Relaxed point defects in Ta2Nb4S7Sb (Pm)

Each is one defect in a periodic cell, named by the atoms that it adds and removes. Nearby atoms may have rearranged, and its site needn't be the most stable one. Unless it was free, the lattice is the bulk crystal's, which may come from another functional.

One interstitial He atom (HeNb16S28Sb4Ta8), relaxed in r2SCAN with the lattice free:
57
Lattice="-9.985 0 -0.0097 5.0008 -6.8101 8.5601 10.0016 0 17.1202" pbc="T T T"
Sb -4.916 -1.703 2.828
S -0.911 -1.702 2.916
Nb 1.397 -1.701 4.177
Nb -6.355 -3.404 4.579
Nb -1.869 -1.701 5.254
S -3.651 -3.404 5.405
S 0.063 -3.404 5.655
S 2.907 -1.701 6.197
Ta 0.65 -5.106 7.497
Ta 0.651 -1.701 7.496
S -1.84 -5.107 7.906
S -1.84 -1.701 7.904
He -4.924 -0.038 8.51
S 1.688 -6.809 8.938
S 1.688 -3.403 8.938
Ta -0.777 -6.809 9.297
Ta -0.777 -3.403 9.296
S -2.81 -6.809 11.114
S -2.809 -3.404 11.116
Sb 0.085 -5.105 11.388
Sb 0.084 -1.702 11.389
S 4.09 -5.106 11.477
S 4.089 -1.701 11.479
Nb 2.34 -6.809 11.672
Nb 2.34 -3.404 11.674
Nb 6.398 -5.107 12.738
Nb 6.398 -1.701 12.739
Nb -1.354 -6.809 13.137
Nb -1.354 -3.404 13.139
Nb 3.131 -5.107 13.814
Nb 3.131 -1.701 13.816
S 1.349 -6.809 13.961
S 1.35 -3.404 13.965
S 5.064 -6.809 14.215
S 5.064 -3.404 14.216
S 7.908 -5.108 14.757
S 7.909 -1.702 14.759
Ta 5.651 -5.108 16.057
Ta 5.651 -1.702 16.057
S 3.161 -5.107 16.465
S 3.16 -1.702 16.466
S 6.688 -6.809 17.5
S 6.689 -3.405 17.498
Ta 4.224 -6.809 17.857
Ta 4.224 -3.405 17.856
S 2.194 -6.809 19.677
S 2.191 -3.405 19.676
Sb 5.085 -5.107 19.949
S 9.09 -5.107 20.039
Nb 7.34 -6.809 20.236
Nb 7.341 -3.405 20.234
Nb 11.399 -5.107 21.299
Nb 3.648 -6.809 21.7
Nb 8.132 -5.107 22.376
S 6.35 -6.809 22.527
S 10.065 -6.809 22.776
S 12.909 -5.106 23.319
